Relaxed structures: amorphous Ge50Sb13S21Se16

A learned potential made each cell by melting and quenching, and DFT then relaxed it at 0 K.

A cell of the glass, with its volume free (Ge49S21Sb12Se16), relaxed in r2SCAN+rVV10:
98
Lattice="13.5751 0 0 0 13.5751 0 0 0 13.5751" pbc="T T T"
Ge 7.385 0.754 0.063
Sb 8.585 3.19 0.495
S 11.084 9.798 0.508
Ge 2.347 2.989 0.875
S 4.468 3.747 1.218
Ge 2.592 0.594 1.316
S 12.683 4.303 1.279
Se 9.647 6.293 1.333
Ge 5.676 10.929 1.417
Ge 5.918 7.224 1.657
Ge 7.43 9.248 1.828
S 13.381 11.39 1.785
Ge 6.426 13.248 2.032
Ge 11.017 11.723 2.107
Ge 1.954 6.254 2.193
Sb 3.241 10.278 2.237
Ge 11.747 5.867 2.555
Ge 0.661 13.326 2.604
S 12.439 1.034 2.744
Ge 0.908 3.954 2.701
Sb 13.496 7.923 2.738
Ge 9.146 1.644 2.902
Ge 4.394 0.559 2.973
Sb 7.71 5.791 3.021
Ge 4.818 3.004 3.318
Sb 3.936 7.673 3.434
Ge 7.245 3.184 3.602
S 8.038 13.188 3.636
Se 10.664 9.214 4.075
Ge 3.547 12.152 4.126
Sb 8.163 9.858 4.473
Ge 11.189 5.077 4.847
Se 1.34 12.766 4.847
Se 3.7 4.396 4.946
Se 10.414 2.709 4.991
Ge 12.56 1.351 5.061
Ge 0.115 7.669 5.425
Sb 7.294 7.234 5.518
S 11.13 12.878 5.581
S 4.831 11.412 5.795
Ge 7.236 3.237 6.046
Ge 11.904 9.277 6.202
Sb 13.476 5.088 6.257
Ge 9.548 6.136 6.339
Sb 2.432 8.471 6.668
Ge 7.53 0.879 6.815
Se 3.633 1.301 6.842
Ge 4.896 3.391 6.82
Ge 12.979 11.534 6.766
Ge 5.36 13.255 7.005
Ge 9.619 13.11 7.253
Se 8.548 10.886 7.466
Ge 8.958 4.131 7.678
Ge 10.73 7.77 7.737
S 2.451 6.406 7.94
Se 12.768 1.669 8.148
Se 6.889 7.991 8.189
Se 1.318 10.163 8.41
Ge 12.345 6.095 8.522
Ge 7.417 5.638 8.943
S 7.315 1.67 9.001
Ge 8.987 9.015 9.017
Ge 12.222 12.042 9.128
Se 5.205 12.095 9.099
Sb 5.167 4.315 9.423
S 11.146 4.428 9.444
Sb 10.655 0.603 9.52
Ge 3.696 6.506 9.892
Ge 0.515 1.454 10.086
S 2.602 2.283 10.126
S 4.212 8.715 10.106
Ge 0.225 9.182 10.33
S 0.545 12.783 10.282
Ge 6.652 13.537 10.258
S 11.75 10.199 10.45
Ge 13.509 6.775 10.565
S 8.538 12.337 10.687
Ge 8.21 6.166 11.223
Ge 10.42 5.161 11.425
Ge 8.071 8.695 11.42
Sb 2.904 11.581 11.473
Ge 1.973 5.807 11.559
S 13.369 2.547 11.905
Ge 5.593 8.71 11.93
Ge 1.889 3.362 12.031
Se 5.547 0.903 12.122
Se 10.316 2.929 12.24
Se 11.863 6.857 12.287
Se 1.319 9.724 12.402
Se 6.881 4.65 12.519
S 5.257 10.942 12.661
Ge 12.585 11.495 12.934
S 1.974 13.321 12.926
Ge 4.911 6.497 13.034
Ge 8.808 12.421 12.951
S 2.512 6.91 13.53
Ge 8.897 9.919 13.472
S 10.81 13.236 13.543

A cell of the glass, with its volume free (Ge51S21Sb14Se16), relaxed in r2SCAN+rVV10:
102
Lattice="13.7212 0 0 0 13.7212 0 0 0 13.7212" pbc="T T T"
Sb 11.164 11.846 0.108
Sb 12.007 2.318 0.194
Ge 1.793 3.049 0.461
Ge 1.22 5.509 0.53
Ge 2.006 9.511 0.539
S 4.935 6.738 0.61
Ge 13.15 13.602 0.608
Se 7.059 3.806 0.969
Ge 7.678 11.714 1.05
S 11.687 6.619 1.304
Ge 4.004 10.624 1.424
Sb 9.837 0.805 1.454
Ge 9.382 4.698 1.5
S 6.276 13.636 1.741
S 3.749 3.179 1.771
S 3.1 12.749 1.785
Ge 10.163 8.263 1.884
Ge 0.07 6.91 2.24
S 8.455 6.826 2.319
Ge 0.299 9.373 2.416
Ge 11.663 10.33 2.378
Ge 4.832 5.333 2.525
Sb 7.476 1.985 2.737
S 2.992 6.803 3.024
S 7.45 10.4 2.956
Ge 13.361 0.145 3.129
Se 0.395 2.451 3.202
Ge 5.338 10.866 3.464
Ge 4.779 13.374 3.498
Ge 2.79 1.973 3.61
Ge 11.146 1.133 3.756
Ge 11.307 3.665 3.923
Se 13.591 5.886 4.42
S 11.214 11.166 4.431
S 8.995 3.879 4.529
Ge 0.794 10.003 4.771
Sb 1.344 12.697 4.85
Se 9.216 0.195 5.138
Ge 2.196 6.24 5.055
Se 5.437 3.907 5.243
Se 6.063 7.467 5.186
Ge 4.597 9.331 5.182
Ge 3 3.789 5.289
Sb 10.622 7.551 5.438
Ge 12.31 9.608 5.787
Ge 2.404 8.588 5.932
Ge 8.764 2.371 6.149
Ge 11.992 3.572 6.38
S 5.58 0.301 6.61
Ge 6.373 2.395 6.8
S 5.159 10.735 6.863
Sb 9.036 9.274 7.091
Ge 13.677 13.465 7.06
Ge 11.822 5.943 7.237
Se 2.415 2.711 7.385
S 7.742 5.691 7.422
Ge 6.811 7.786 7.424
Ge 9.062 12.527 7.373
Ge 0.034 2.218 7.514
S 10.307 2.756 7.722
Ge 11.54 12.648 8.106
S 13.421 7.173 8.229
Ge 12.2 10.258 8.261
Sb 1.846 5.836 8.358
Ge 2.638 8.475 8.405
Ge 5.034 9.31 8.606
Sb 2.071 12.794 8.649
Ge 5.989 13.508 8.772
S 8.18 0.473 8.936
Se 4.661 5.257 8.991
Ge 5.892 3.208 9.069
Se 10.726 6.001 9.496
Sb 0.977 10.272 9.518
Ge 8.322 5.618 9.556
Sb 10.277 8.785 9.606
Se 4.704 1.399 10.044
Ge 13.677 2.501 10.013
Ge 5.82 11.302 10.032
S 7.655 3.66 10.434
Se 8.127 10.909 10.53
Ge 0.731 0.258 10.603
Ge 1.267 4.512 10.677
Se 7.329 7.443 10.668
Sb 11.878 13.206 10.684
Sb 11.215 2.246 11.083
Ge 8.771 13.211 11.173
Se 3.488 7.689 11.455
Sb 5.159 5.703 11.61
Se 3.101 3.68 11.963
Se 13.553 5.627 12.24
Ge 5.138 12.454 12.205
Ge 0.934 10.714 12.347
S 6.961 0.089 12.403
Ge 11.231 7.294 12.619
S 12.532 10.021 12.691
Se 9.577 5.335 12.754
Ge 1.33 13.146 12.808
Ge 3.537 0.333 13.548
Ge 7.863 7.089 13.476
S 9.473 8.883 13.485
S 5.702 10.646 13.601
Ge 2.834 7.262 13.719

A cell of the glass, with its volume free (Ge49S21Sb12Se16), relaxed in r2SCAN+rVV10:
98
Lattice="13.4309 0 0 0 13.4309 0 0 0 13.4309" pbc="T T T"
Ge 6.27 2.16 0.159
Ge 11.762 6.254 0.261
Ge 0.232 0.487 0.372
Ge 0.118 4.555 0.639
Ge 6.21 9.741 0.712
Se 8.005 7.187 0.876
Se 2.214 1.604 1.114
Sb 9.543 5.076 1.071
Se 10.554 2.182 1.278
Ge 2.044 7.897 1.254
Ge 6.845 13.421 1.425
Ge 11.925 10.117 1.525
Ge 9.373 12.755 1.692
Sb 6.022 5.969 1.94
S 6.935 3.564 1.968
Se 9.577 10.057 2.145
Sb 12.91 7.703 2.191
Ge 12.589 12.476 2.197
Se 4.417 10.387 2.666
S 3.679 4.22 3.025
Ge 0.151 4.086 3.104
Ge 5.028 12.716 3.077
Ge 2.83 0.674 3.275
Ge 1.975 9.971 3.255
Ge 11.651 2.555 3.413
Ge 5.445 2.799 3.699
Se 1.156 12.383 3.766
S 9.184 13.378 3.876
Ge 11.409 0.154 4.168
Ge 7.225 6.072 4.304
Sb 10.016 6.229 4.367
S 9.906 3.481 4.546
Sb 3.065 6.955 4.546
Ge 9.8 9.168 4.462
Sb 2.092 3.044 4.617
Sb 13.24 6.218 4.763
Se 12.083 10.168 5.111
Ge 6.084 12.198 5.285
S 6.289 4.262 5.437
Sb 5.861 7.906 5.545
S 2.362 9.249 5.53
Sb 7.742 10.064 6.002
Se 6.859 0.837 6.208
S 13.078 2.534 6.287
Ge 3.964 4.855 6.259
Ge 11.788 12.315 6.284
Ge 10.697 2.271 6.483
Ge 0.203 8.591 6.692
S 4.142 12.073 6.708
Ge 9.742 6.263 7.072
Ge 12.936 4.584 7.334
Ge 9.52 11.947 7.392
Ge 0.575 12.79 7.353
Ge 4.481 9.908 7.749
Se 3.525 2.154 7.756
Ge 5.214 0.401 7.912
S 10.58 4.272 7.908
S 11.344 7.576 7.984
S 4.471 5.652 8.364
Sb 7.531 7.123 8.5
Se 0.305 10.519 8.465
Se 9.026 0.555 8.731
S 12.749 0.68 9.018
Se 1.82 7.427 9.139
S 6.868 3.127 9.182
Ge 4.662 3.637 9.326
S 10.188 10.559 9.308
Ge 2.443 9.745 9.377
Se 6.092 10.942 9.499
Ge 9.95 8.187 9.765
Ge 1.748 0.806 9.917
Ge 13.297 4.246 9.876
Ge 10.841 1.005 10.198
Ge 6.189 0.044 10.266
Ge 7.519 4.978 10.341
Ge 6.547 8.82 10.768
Ge 12.529 11.748 10.814
S 1.47 2.944 10.854
Ge 0.407 6.489 10.874
Ge 8.75 11.691 10.885
Ge 11.336 3.249 11.1
S 4.055 0.614 11.225
Ge 11.81 7.675 11.636
Ge 2.979 10.493 11.791
S 5.926 5.448 11.92
S 0.977 12.855 11.94
S 10.789 12.946 11.947
Sb 4.22 3.615 12.032
Ge 9.15 4.037 11.996
Se 8.502 9.478 12.134
S 8.205 1.984 12.346
Se 4.585 8.697 12.457
Ge 12.474 9.877 12.541
Sb 2.122 5.812 12.851
Se 6.167 11.979 13.021
Ge 3.674 12.628 13.076
Ge 12.443 2.533 13.188
S 1.295 9.733 13.269

A cell of the glass, with its volume free (Ge51S21Sb14Se16), relaxed in r2SCAN+rVV10:
102
Lattice="13.7947 0 0 0 13.7947 0 0 0 13.7947" pbc="T T T"
S 7.138 13.02 0.278
S 13.299 2.302 0.377
Ge 1.17 12.978 0.422
S 13.164 11.466 0.529
Ge 11.383 1.036 0.632
Se 13.775 6.941 0.616
S 4.156 10.625 0.744
S 3.679 0.623 0.865
Ge 9.387 2.428 0.921
Se 3.367 7.642 0.904
Sb 2.575 5.06 1.227
Sb 5.179 3.836 1.548
Ge 11.761 5.849 1.529
Se 7.141 8.996 1.768
Ge 11.825 12.711 1.819
Sb 5.06 12.674 1.931
Se 9.805 11.493 2.017
Ge 8.543 6.923 2.16
Se 10.746 7.963 2.285
Ge 5.072 7.643 2.797
Ge 1.157 13.761 2.809
Ge 9.093 2.89 3.316
S 12.322 4.587 3.278
S 2.698 12.199 3.403
Sb 7.115 1.026 3.616
S 1.638 1.903 3.849
Ge 5.556 5.283 3.821
Ge 8.675 12.605 3.843
Ge 8.064 5.149 3.945
Se 13.008 12.899 3.886
Se 0.975 7.001 4.231
Se 3.946 9.107 4.266
Se 7.229 10.818 4.525
Ge 11.031 7.967 4.865
S 12.37 9.791 4.87
Ge 12.693 6.059 4.974
Sb 11.008 1.848 5.141
Ge 10.229 13.074 5.648
Sb 3.458 12.749 5.67
Ge 1.847 1.132 5.992
Sb 5.443 3.538 6.003
Ge 5.082 7.658 6.103
Ge 8.866 8.247 6.15
Ge 7.288 1.324 6.283
Ge 1.467 8.082 6.259
Ge 8.525 5.128 6.47
Ge 11.39 10.991 6.507
Ge 6.261 11.755 6.565
Sb 1.68 10.731 6.685
Se 12.668 4.533 6.816
Ge 9.212 2.766 6.88
Sb 13.139 0.64 7.086
S 3.114 6.937 7.228
S 10.008 6.533 7.331
Se 8.488 13.14 7.34
Sb 3.293 2.73 7.579
Ge 6.327 5.579 7.555
S 9.804 9.86 7.551
Ge 5.206 0.702 7.689
S 13.509 8.098 7.698
Se 5.611 9.516 7.807
Ge 13.313 11.833 7.932
Ge 0.847 4.488 8.28
Ge 3.431 10.303 8.649
Ge 4.042 12.631 9.207
Ge 9.739 2.171 9.254
Ge 0.808 6.896 9.317
Ge 12.228 1.622 9.45
Se 1.877 13.694 9.531
S 6.1 1.692 9.56
Ge 7.55 5.087 9.803
S 13.422 3.476 10.08
S 7.889 7.342 10.176
Ge 2.416 8.616 10.188
S 9.61 4.181 10.303
S 11.329 10.285 10.378
Ge 13.267 11.463 10.448
Ge 7.957 0.793 10.549
Se 8.004 12.155 10.542
S 4.202 7.377 10.825
S 12.858 6.821 10.925
Sb 2.496 2.109 11.14
Ge 12.701 13.776 11.25
Se 5.989 4.107 11.46
Ge 4.349 12.431 11.605
Ge 1.099 9.949 11.789
Ge 8.789 7.927 12.154
S 10.788 0.099 12.437
Ge 13.512 4.898 12.389
Ge 6.532 11.618 12.357
Ge 4.475 0.896 12.49
Se 2.37 4.722 12.473
Ge 13.068 8.402 12.599
Ge 0.606 0.995 12.683
Sb 10.737 9.777 12.682
Ge 5.047 7.539 12.881
Sb 7.018 1.69 13.027
Ge 6.874 9.212 13.109
Ge 2.658 11.414 13.056
Sb 10.584 4.403 13.364
Ge 6.207 5.417 13.442
Ge 8.562 6.043 13.676

A cell of the glass, with its volume free (Ge49S21Sb12Se16), relaxed in r2SCAN+rVV10:
98
Lattice="13.6373 0 0 0 13.6373 0 0 0 13.6373" pbc="T T T"
Ge 5.35 8.987 0.15
S 0.315 6.022 0.182
Sb 5.225 13.542 0.256
Ge 11.061 1.216 0.639
Se 3.484 7.502 0.612
Se 6.265 4.225 0.756
Ge 12.381 4.636 1.014
Ge 13.033 8.826 1.21
Ge 1.916 9.255 1.186
S 12.303 11.018 1.439
S 9.379 2.491 1.726
Se 0.441 13.441 1.666
Ge 7.921 0.593 1.796
Ge 5.316 2.209 1.757
S 6.337 10.09 1.918
Ge 10.115 10.892 1.876
Se 10.679 5.925 2.038
Ge 3.067 2.945 2.239
S 13.343 3.183 2.417
Ge 3.949 12.61 2.533
S 9.782 12.971 2.711
Ge 2.252 0.691 2.941
Ge 3.085 10.347 3.041
Se 5.551 6.912 3.32
S 6.65 1.784 3.472
Ge 12.292 8.27 3.595
Ge 5.226 9.241 3.738
Se 1.917 6.493 3.903
Sb 9.776 9.22 3.955
S 8.064 4.727 4.142
Ge 2.934 4.316 4.34
Ge 11.627 6.022 4.284
Sb 5.858 12.754 4.401
Ge 12.979 3.993 4.496
Sb 0.689 0.656 5.135
Ge 10.705 13.429 5.137
Ge 6.354 5.709 5.18
Se 10.911 2.826 5.297
Ge 2.207 10.615 5.302
Se 13.629 9.331 5.54
Ge 9.736 5.02 5.624
S 10.592 10.853 5.619
Ge 1.312 3.169 5.819
S 4.704 4.28 5.761
Ge 6.12 10.421 5.775
S 8.545 0.026 6.02
S 4.479 0.346 6.054
Ge 1.623 7.508 6.063
Ge 8.426 11.4 6.304
Ge 2.538 12.896 6.432
S 3.245 9.016 6.548
S 7.036 6.605 7.138
Ge 12.313 2.357 7.545
S 12.496 6.162 7.693
Se 11.727 13.555 7.737
S 7.723 3.286 7.93
Ge 9.208 5.372 8.134
Ge 1.121 6.131 8.068
Ge 5.062 10.796 8.09
Ge 1.213 3.626 8.316
S 9.909 8.392 8.336
Ge 6.056 4.958 8.715
Ge 8.339 11.48 8.758
Ge 12.124 8.085 8.975
Sb 2.657 12.222 9.031
S 6.362 12.417 9.149
Ge 9.788 13.441 9.127
Se 3.472 2.976 9.161
Se 10.986 3.429 9.333
Sb 13.548 11.248 9.41
Ge 8.986 2.154 9.495
Sb 4.867 8.66 9.825
Ge 9.022 9.492 10.105
Ge 2.538 1.035 10.219
Se 0.187 1.609 10.387
Se 7.74 5.665 10.507
Sb 1.958 7.15 10.461
Ge 7.173 7.961 10.941
Ge 0.785 9.465 11.178
Se 11.419 6.925 11.343
Ge 10.803 12.89 11.304
Sb 13.566 5.358 11.433
Ge 13.239 13.144 11.363
S 6.023 1.933 11.477
Ge 8.242 2.347 11.849
Ge 10.514 10.477 11.864
Sb 4.719 10.741 11.877
Sb 4.975 4.125 12.12
Ge 12.349 8.898 12.415
Ge 3.027 0.829 12.647
S 9.31 0.359 12.702
Se 11.565 3.344 12.85
Ge 2.209 10.61 12.813
S 6.902 7.513 13.143
Ge 1.27 12.873 13.154
Sb 2.373 3.318 13.313
Ge 8.86 4.108 13.629
Se 8.859 10.335 13.58

A cell of the glass, with its volume free (Ge51S21Sb14Se16), relaxed in r2SCAN+rVV10:
102
Lattice="13.7708 0 0 0 13.7708 0 0 0 13.7708" pbc="T T T"
Ge 9.967 6.292 0.261
Ge 12.565 12.941 0.441
Sb 0.213 6.864 0.625
Ge 12.569 9.105 0.746
S 1.504 3.671 0.773
S 10.31 8.506 0.751
Se 9.9 1.32 0.872
Ge 13.089 2.44 0.917
S 7.105 8.172 1.07
Ge 8.316 11.304 1.068
Ge 3.541 2.441 1.26
Ge 1.014 12.135 1.31
Se 3.025 13.539 1.275
Se 3.693 7.705 1.425
Ge 3.985 10.174 1.408
Se 6.3 0.576 1.628
Sb 6.495 4.273 2.07
Ge 8.478 13.592 2.178
Ge 5.728 6.845 2.303
Ge 8.642 9.195 2.423
Sb 9.263 4.97 2.512
Se 13.641 0.983 2.928
Ge 12.753 10.028 2.997
S 11.074 11.513 3.145
Ge 13.682 6.468 3.317
S 0.9 11.104 3.388
Ge 3.913 11.202 3.715
S 12.871 4.421 3.825
Ge 11.796 13.613 3.897
Ge 8.743 7.19 4.009
Se 6.43 11.271 4.044
S 2.478 2.738 4.232
Ge 9.451 0.418 4.405
Se 12.33 8.157 4.462
Se 1.923 6.289 4.606
Se 6.328 7.299 4.671
S 3.492 9.192 4.729
S 9.541 2.622 4.842
S 5.64 1.655 5.12
Ge 0.94 4.174 5.129
Sb 6.574 4.632 5.19
Sb 2.46 13.491 5.44
Ge 4.263 3.406 5.533
S 12.897 13.249 5.793
Ge 9.636 7.327 6.332
Ge 5.83 11.498 6.35
Ge 4.831 0.101 6.603
Ge 9.107 13.196 6.646
S 11.246 5.829 6.823
Ge 4.127 9.642 6.834
Sb 10.279 9.853 6.766
Sb 0.073 10.411 6.937
Ge 9.558 2.6 7.11
Se 2.43 11.577 7.321
Ge 8.009 11.123 7.41
Ge 1.125 3.521 7.529
Ge 11.433 13.439 7.52
S 8.055 6.38 7.626
S 8.061 1.075 7.733
Sb 1.757 8.188 7.807
S 11.572 1.913 7.906
Ge 3.582 3.617 7.941
Sb 1.239 0.863 7.992
Ge 9.649 4.858 8.14
Ge 3.591 5.923 8.827
Ge 6.166 8.334 8.805
Sb 3.97 1.15 8.992
S 13.459 4.645 9.012
Ge 13.651 6.954 9.287
Ge 11.054 9.86 9.347
Sb 12.899 11.87 9.264
Se 7.777 11.846 9.682
S 5.644 6.271 9.868
Se 7.298 3.084 10.011
Se 11.489 7.621 10.142
Ge 1.914 9.549 10.205
Se 4.504 9.829 10.183
Ge 9.257 4.413 10.574
Sb 13.632 2.489 10.818
Ge 7.746 8.292 10.846
Ge 9.122 10.274 10.836
S 10.325 0.833 10.932
Ge 2.705 5.793 11.197
S 1.081 7.425 11.311
Sb 10.996 2.948 11.986
Ge 6.058 2.927 12.076
Ge 8.429 6.207 12.052
Ge 4.845 6.674 12.148
Ge 5.787 9.015 12.11
Ge 1.851 3.711 12.224
S 5.504 12.715 12.293
Ge 3.745 2.162 12.419
Ge 3.068 13.428 12.449
Sb 12.464 10.801 12.518
Ge 9.24 0.015 12.692
Se 0.249 0.776 12.91
Ge 9.844 11.386 12.896
Ge 6.842 0.684 13.041
Ge 6.504 5.112 13.188
S 12.072 5.56 13.542
Se 2.079 10.384 13.699
Ge 5.958 10.887 13.753
